Relaxed crystal structures

PdCl2 (C2/m), relaxed in r2SCAN+rVV10:
{"group": "C2/m", "cell": {"a": 11.131, "b": 3.374, "c": 3.651, "beta": 98.13}, "sites": [["Pd", "2a", 0, 0, 0], ["Cl", "4i", 0.1343, 0.5, 0.2126]]}

PdBrCl (C2/m), relaxed in r2SCAN+rVV10:
{"group": "C2/m", "cell": {"a": 12.559, "b": 3.461, "c": 6.911, "beta": 98.95}, "sites": [["Pd", "4i", 0.2564, 0, 0.2528], ["Cl", "4i", 0.3832, 0.5, 0.3006], ["Br", "4i", 0.1194, 0.5, 0.203]]}

PdCl2 (C2/m), relaxed in r2SCAN+rVV10:
{"group": "C2/m", "cell": {"a": 12.355, "b": 3.374, "c": 7.672, "beta": 121.22}, "sites": [["Pd", "4i", 0.1438, 0, 0.2461], ["Cl", "4i", 0.2598, 0.5, 0.2122], ["Cl", "4i", 0.0293, 0.5, 0.2843]]}

PdCl2 (Cmcm), relaxed in r2SCAN+rVV10:
{"group": "Cmcm", "cell": {"a": 3.37, "b": 6.744, "c": 12.097}, "sites": [["Pd", "4c", 0, 0.1663, 0.25], ["Cl", "8f", 0, 0.6654, 0.1187]]}

Pd2BrCl3 (P-1), relaxed in r2SCAN+rVV10:
{"group": "P-1", "cell": {"a": 6.454, "b": 6.827, "c": 6.838, "alpha": 90.06, "beta": 99.33, "gamma": 105.21}, "sites": [["Pd", "2i", 0.5053, 0.1235, 0.2514], ["Pd", "2i", 0.5054, 0.6291, 0.2514], ["Br", "2i", 0.2269, 0.3073, 0.1972], ["Cl", "2i", 0.2481, 0.8124, 0.2052], ["Cl", "2i", 0.758, 0.4389, 0.2986], ["Cl", "2i", 0.7677, 0.9416, 0.3026]]}

Pd3BrCl5 (Cm), relaxed in r2SCAN+rVV10:
{"group": "Cm", "cell": {"a": 6.812, "b": 10.196, "c": 6.555, "beta": 110.98}, "sites": [["Pd", "4b", 0, 0.1692, 0], ["Pd", "2a", -0.0003, 0.5, -0.0048], ["Br", "2a", 0.0859, 0, 0.279], ["Cl", "2a", 0.9189, 0, 0.7468], ["Cl", "4b", 0.0809, 0.3358, 0.2565], ["Cl", "4b", 0.9202, 0.3339, 0.7361]]}

PdCl2 (C2/m), relaxed in rev-vdW-DF2:
{"group": "C2/m", "cell": {"a": 6.941, "b": 3.391, "c": 6.442, "beta": 111.45}, "sites": [["Pd", "2a", 0, 0, 0], ["Cl", "4i", 0.5813, 0, 0.2648]]}
